Relaxed structures: F-43m InP(100) on P4/nmm CaHBr(001)

4 cells of InP(100) on 5 of CaHBr(001), with [01-1] along [120]; the film is strained by +3.2% and +3.2% in the plane and −3.9% along its normal. The learned potential PET-MAD placed the film on the substrate, for up to three pairs of terminations. DFT then relaxed up to 6 Å on each side of the interface, with the rest of the substrate held and the rest of the film rigid, and the same atoms of each slab alone.

The interface (30 Br, 30 Ca, 30 H, 32 In and 32 P atoms), relaxed in r2SCAN+rVV10:
154
Lattice="3.8405 7.681 0 -7.681 3.8405 0 0 0 57.6" pbc="T T F"
Br -5.762 3.845 6.503
Br -1.922 3.845 6.503
Br 1.919 3.845 6.503
Br -1.922 7.685 6.503
Br 1.919 7.685 6.503
Ca -3.842 1.923 7.859
Ca -0.001 1.923 7.859
Ca -3.842 5.763 7.859
Ca -0.001 5.763 7.859
Ca -3.842 9.604 7.859
H -0.001 0.002 9.147
H -1.927 1.922 9.146
H -3.841 3.843 9.147
H -0.001 3.843 9.147
H -5.767 5.762 9.146
H -1.927 5.762 9.146
H 1.914 5.762 9.146
H -3.841 7.683 9.147
H -0.001 7.683 9.147
H -1.927 9.603 9.146
Ca -5.767 3.843 10.44
Ca -1.926 3.843 10.44
Ca 1.914 3.843 10.44
Ca -1.926 7.683 10.44
Ca 1.914 7.683 10.44
Br -3.841 1.92 11.74
Br 0 1.92 11.74
Br -3.84 5.761 11.74
Br 0 5.761 11.74
Br -3.841 9.601 11.74
Br -5.761 3.84 14.412
Br -1.92 3.841 14.412
Br 1.92 3.841 14.412
Br -1.92 7.681 14.412
Br 1.92 7.681 14.412
Ca -3.841 1.92 15.723
Ca 0 1.92 15.723
Ca -3.84 5.761 15.723
Ca 0 5.761 15.723
Ca -3.841 9.601 15.723
H 0 0 17.016
H -1.92 1.92 17.016
H -3.841 3.84 17.016
H 0 3.84 17.016
H -5.761 5.761 17.016
H -1.92 5.761 17.016
H 1.92 5.761 17.016
H -3.841 7.681 17.016
H 0 7.681 17.016
H -1.92 9.601 17.016
Ca -5.761 3.84 18.309
Ca -1.92 3.841 18.309
Ca 1.92 3.841 18.309
Ca -1.92 7.681 18.309
Ca 1.92 7.681 18.309
Br -3.841 1.92 19.62
Br 0 1.92 19.62
Br -3.84 5.761 19.62
Br 0 5.761 19.62
Br -3.841 9.601 19.62
Br -5.761 3.84 22.292
Br -1.92 3.841 22.292
Br 1.92 3.841 22.292
Br -1.92 7.681 22.292
Br 1.92 7.681 22.292
Ca -0.008 1.918 23.605
Ca -3.834 5.762 23.597
Ca -0.001 5.766 23.591
Ca -3.837 9.599 23.593
Ca 0.001 9.593 23.593
H -5.758 5.76 24.848
H -1.939 1.911 24.89
H -3.836 3.829 24.877
H -0.005 3.854 24.87
H -1.909 5.768 24.891
H 1.915 5.765 24.888
H -3.83 7.688 24.871
H 0 7.677 24.925
H 3.833 7.665 24.868
H -1.907 9.59 24.893
Ca -5.765 3.846 26.129
Ca -5.755 7.675 26.127
Ca -1.918 3.845 26.157
Ca -1.932 7.677 26.203
Ca 1.934 7.665 26.191
Br 0.009 1.905 27.409
Br -3.869 5.776 27.449
Br -3.824 9.6 27.505
Br -3.821 1.942 27.552
Br -0.006 5.718 27.56
In -4.642 2.578 30.677
In 1.056 4.546 30.719
P 2.151 6.676 30.932
P -1.912 8.134 30.915
P 0.018 2.394 30.988
P -3.595 4.725 30.97
In 0.114 7.402 32.444
In -3.712 9.326 32.435
In -1.799 3.557 32.493
In -5.623 5.48 32.474
P -2.762 1.626 33.906
P -6.592 3.553 33.898
P -0.83 5.488 33.906
P -4.668 7.413 33.897
In -0.833 0.679 35.322
In -4.673 2.599 35.322
In 1.087 4.519 35.322
In -2.753 6.44 35.322
P 0.127 2.599 36.737
P -3.713 4.519 36.737
P 2.047 6.44 36.737
P -1.793 8.36 36.737
In -1.793 3.559 38.151
In -5.633 5.479 38.151
In 0.127 7.4 38.151
In -3.713 9.32 38.151
P -2.753 1.639 39.566
P -6.594 3.559 39.566
P -0.833 5.479 39.566
P -4.673 7.4 39.566
In -0.833 0.679 40.98
In -4.673 2.599 40.98
In 1.087 4.519 40.98
In -2.753 6.44 40.98
P 0.127 2.599 42.395
P -3.713 4.519 42.395
P 2.047 6.44 42.395
P -1.793 8.36 42.395
In -1.793 3.559 43.81
In -5.633 5.479 43.81
In 0.127 7.4 43.81
In -3.713 9.32 43.81
P -2.753 1.639 45.224
P -6.594 3.559 45.224
P -0.833 5.479 45.224
P -4.673 7.4 45.224
In -0.833 0.679 46.639
In -4.673 2.599 46.639
In 1.087 4.519 46.639
In -2.753 6.44 46.639
P 0.126 2.595 48.048
P -3.711 4.524 48.049
P 2.05 6.444 48.049
P -1.795 8.356 48.048
In -1.791 3.56 49.48
In -5.632 5.483 49.481
In 0.129 7.403 49.481
In -3.711 9.321 49.48
P -2.963 1.749 50.98
P -6.37 3.452 50.978
P -0.609 5.372 50.978
P -4.883 7.51 50.98
In -0.83 0.67 51.141
In -2.751 6.431 51.141

The strained slab of F-43m InP(100) alone (32 In and 32 P atoms), relaxed in r2SCAN+rVV10:
64
Lattice="3.8405 7.681 0 -7.681 3.8405 0 0 0 33.6" pbc="T T F"
In -4.67 2.595 6.576
In 1.09 4.515 6.577
P 0.021 2.377 6.766
P -3.602 4.732 6.766
P 2.159 6.653 6.766
P -1.9 8.138 6.765
In -1.791 3.554 8.283
In -5.632 5.474 8.283
In 0.128 7.394 8.283
In -3.711 9.315 8.283
P -2.751 1.633 9.724
P -6.59 3.553 9.725
P -0.829 5.473 9.725
P -4.671 7.394 9.724
In -0.83 0.672 11.142
In -4.67 2.593 11.142
In 1.09 4.513 11.142
In -2.75 6.433 11.142
P 0.13 2.593 12.557
P -3.71 4.513 12.557
P 2.05 6.433 12.557
P -1.79 8.353 12.557
In -1.79 3.553 13.971
In -5.631 5.473 13.971
In 0.13 7.393 13.971
In -3.71 9.313 13.971
P -2.75 1.632 15.386
P -6.591 3.553 15.386
P -0.83 5.473 15.386
P -4.67 7.393 15.386
In -0.83 0.672 16.8
In -4.67 2.593 16.8
In 1.09 4.513 16.8
In -2.75 6.433 16.8
P 0.13 2.593 18.215
P -3.71 4.513 18.215
P 2.05 6.433 18.215
P -1.79 8.353 18.215
In -1.79 3.553 19.63
In -5.631 5.473 19.63
In 0.13 7.393 19.63
In -3.71 9.313 19.63
P -2.75 1.632 21.044
P -6.591 3.553 21.044
P -0.83 5.473 21.044
P -4.67 7.393 21.044
In -0.83 0.672 22.459
In -4.67 2.593 22.459
In 1.09 4.513 22.459
In -2.75 6.433 22.459
P 0.128 2.589 23.868
P -3.708 4.517 23.869
P 2.053 6.438 23.869
P -1.792 8.35 23.868
In -1.788 3.554 25.3
In -5.629 5.477 25.301
In 0.131 7.397 25.301
In -3.708 9.315 25.3
P -2.96 1.742 26.799
P -6.367 3.446 26.798
P -0.606 5.366 26.798
P -4.88 7.503 26.799
In -0.828 0.664 26.961
In -2.748 6.424 26.961

The interface (30 Br, 30 Ca, 30 H, 32 In and 32 P atoms), relaxed in r2SCAN+rVV10:
154
Lattice="3.8405 7.681 0 -7.681 3.8405 0 0 0 60.48" pbc="T T F"
Br -5.762 3.845 7.165
Br -1.922 3.845 7.165
Br 1.919 3.845 7.165
Br -1.922 7.685 7.165
Br 1.919 7.685 7.165
Ca -3.842 1.923 8.522
Ca -0.001 1.923 8.522
Ca -3.842 5.763 8.522
Ca -0.001 5.763 8.522
Ca -3.842 9.604 8.522
H -0.001 0.002 9.809
H -1.927 1.922 9.808
H -3.841 3.843 9.809
H -0.001 3.843 9.809
H -5.767 5.762 9.808
H -1.927 5.762 9.808
H 1.914 5.762 9.808
H -3.841 7.683 9.809
H -0.001 7.683 9.809
H -1.927 9.603 9.808
Ca -5.767 3.843 11.102
Ca -1.926 3.843 11.102
Ca 1.914 3.843 11.102
Ca -1.926 7.683 11.102
Ca 1.914 7.683 11.102
Br -3.841 1.92 12.402
Br 0 1.92 12.402
Br -3.84 5.761 12.402
Br 0 5.761 12.402
Br -3.841 9.601 12.402
Br -5.761 3.84 15.074
Br -1.92 3.841 15.074
Br 1.92 3.841 15.074
Br -1.92 7.681 15.074
Br 1.92 7.681 15.074
Ca -3.841 1.92 16.385
Ca 0 1.92 16.385
Ca -3.84 5.761 16.385
Ca 0 5.761 16.385
Ca -3.841 9.601 16.385
H 0 0 17.678
H -1.92 1.92 17.678
H -3.841 3.84 17.678
H 0 3.84 17.678
H -5.761 5.761 17.678
H -1.92 5.761 17.678
H 1.92 5.761 17.678
H -3.841 7.681 17.678
H 0 7.681 17.678
H -1.92 9.601 17.678
Ca -5.761 3.84 18.971
Ca -1.92 3.841 18.971
Ca 1.92 3.841 18.971
Ca -1.92 7.681 18.971
Ca 1.92 7.681 18.971
Br -3.841 1.92 20.282
Br 0 1.92 20.282
Br -3.84 5.761 20.282
Br 0 5.761 20.282
Br -3.841 9.601 20.282
Br -5.761 3.84 22.954
Br -1.92 3.841 22.954
Br 1.92 3.841 22.954
Br -1.92 7.681 22.954
Br 1.92 7.681 22.954
Ca 0.002 5.756 24.232
Ca -3.853 1.932 24.258
Ca 0.008 1.906 24.25
Ca -3.846 5.752 24.26
Ca -3.824 9.61 24.266
H -1.923 1.924 25.516
H -0.002 3.826 25.507
H -1.916 5.759 25.515
H 1.925 5.756 25.509
H -3.833 7.678 25.524
H -0.002 7.68 25.513
H -7.655 3.848 25.572
H -3.859 3.841 25.573
H -5.76 5.732 25.569
H -1.914 9.621 25.583
Ca -1.921 3.844 26.784
Ca 1.91 3.818 26.769
Ca -1.903 7.669 26.796
Ca 1.912 7.688 26.764
Ca -5.74 3.856 26.981
Br 0.03 5.722 28.075
Br -3.917 9.58 28.081
Br -0.059 1.975 28.166
Br -3.774 5.819 28.159
Br 0.055 9.531 28.161
P -5.752 3.7 30.476
In -3.006 8.944 30.986
In -0.82 6.884 31.332
In -6.947 5.184 32.048
P 2.095 5.603 32.011
In -3.896 3.542 32.161
P -2.453 5.386 33.095
P 1.46 3.681 33.193
P -0.624 9.012 33.221
P 3.082 7.145 33.34
In -0.631 4.4 34.625
In -4.348 6.302 34.612
In 1.247 8.259 34.734
In -2.484 10.104 34.663
P -1.548 2.46 36.089
P -5.389 4.38 36.089
P 0.372 6.301 36.089
P -3.469 8.221 36.089
In 0.372 1.5 37.503
In -3.469 3.42 37.503
In 2.292 5.34 37.503
In -1.548 7.261 37.503
P 1.332 3.42 38.918
P -2.509 5.34 38.918
P 3.252 7.261 38.918
P -0.588 9.181 38.918
In -0.588 4.38 40.333
In -4.429 6.301 40.333
In 1.332 8.221 40.333
In -2.509 10.141 40.333
P -1.548 2.46 41.747
P -5.389 4.38 41.747
P 0.372 6.301 41.747
P -3.469 8.221 41.747
In 0.372 1.5 43.162
In -3.469 3.42 43.162
In 2.292 5.34 43.162
In -1.548 7.261 43.162
P 1.332 3.42 44.576
P -2.509 5.34 44.576
P 3.252 7.261 44.576
P -0.588 9.181 44.576
In -0.588 4.38 45.991
In -4.429 6.301 45.991
In 1.332 8.221 45.991
In -2.509 10.141 45.991
P -1.548 2.46 47.406
P -5.389 4.38 47.406
P 0.372 6.301 47.406
P -3.469 8.221 47.406
In 0.398 1.491 48.813
In -3.492 3.437 48.818
In 2.268 5.357 48.818
In -1.522 7.251 48.813
P 1.337 3.419 50.257
P -2.505 5.346 50.258
P 3.255 7.267 50.258
P -0.584 9.18 50.257
In -0.813 3.921 51.578
In -4.191 6.77 51.589
In 1.57 8.691 51.589
In -2.733 9.682 51.578
P -1.573 2.489 53.388
P -3.493 8.249 53.388

The strained slab of F-43m InP(100) alone (32 In and 32 P atoms), relaxed in r2SCAN+rVV10:
64
Lattice="3.8405 7.681 0 -7.681 3.8405 0 0 0 38.4" pbc="T T F"
P -5.686 3.785 7.743
In -2.912 8.975 8.175
In -0.758 6.782 8.546
P 2.166 5.564 9.347
In -6.865 5.137 9.426
In -3.885 3.537 9.473
P -2.416 5.371 10.402
P 1.492 3.652 10.538
P -0.619 8.97 10.478
P 3.114 7.115 10.677
In -0.613 4.371 11.945
In -4.311 6.267 11.934
In 1.249 8.229 12.033
In -2.451 10.058 11.976
P -1.527 2.425 13.402
P -5.367 4.346 13.402
P 0.393 6.266 13.402
P -3.447 8.186 13.402
In 0.393 1.465 14.816
In -3.447 3.385 14.816
In 2.314 5.306 14.816
In -1.527 7.226 14.816
P 1.353 3.385 16.231
P -2.487 5.306 16.231
P 3.274 7.226 16.231
P -0.567 9.146 16.231
In -0.567 4.346 17.645
In -4.407 6.266 17.645
In 1.353 8.186 17.645
In -2.487 10.106 17.645
P -1.527 2.425 19.06
P -5.367 4.346 19.06
P 0.393 6.266 19.06
P -3.447 8.186 19.06
In 0.393 1.465 20.474
In -3.447 3.385 20.474
In 2.314 5.306 20.474
In -1.527 7.226 20.474
P 1.353 3.385 21.889
P -2.487 5.306 21.889
P 3.274 7.226 21.889
P -0.567 9.146 21.889
In -0.567 4.346 23.304
In -4.407 6.266 23.304
In 1.353 8.186 23.304
In -2.487 10.106 23.304
P -1.527 2.425 24.718
P -5.367 4.346 24.718
P 0.393 6.266 24.718
P -3.447 8.186 24.718
In 0.42 1.456 26.126
In -3.471 3.402 26.13
In 2.29 5.322 26.13
In -1.5 7.216 26.126
P 1.358 3.384 27.569
P -2.484 5.312 27.571
P 3.277 7.232 27.571
P -0.562 9.145 27.569
In -0.791 3.886 28.89
In -4.169 6.735 28.901
In 1.591 8.656 28.901
In -2.711 9.647 28.89
P -1.552 2.454 30.7
P -3.472 8.214 30.7
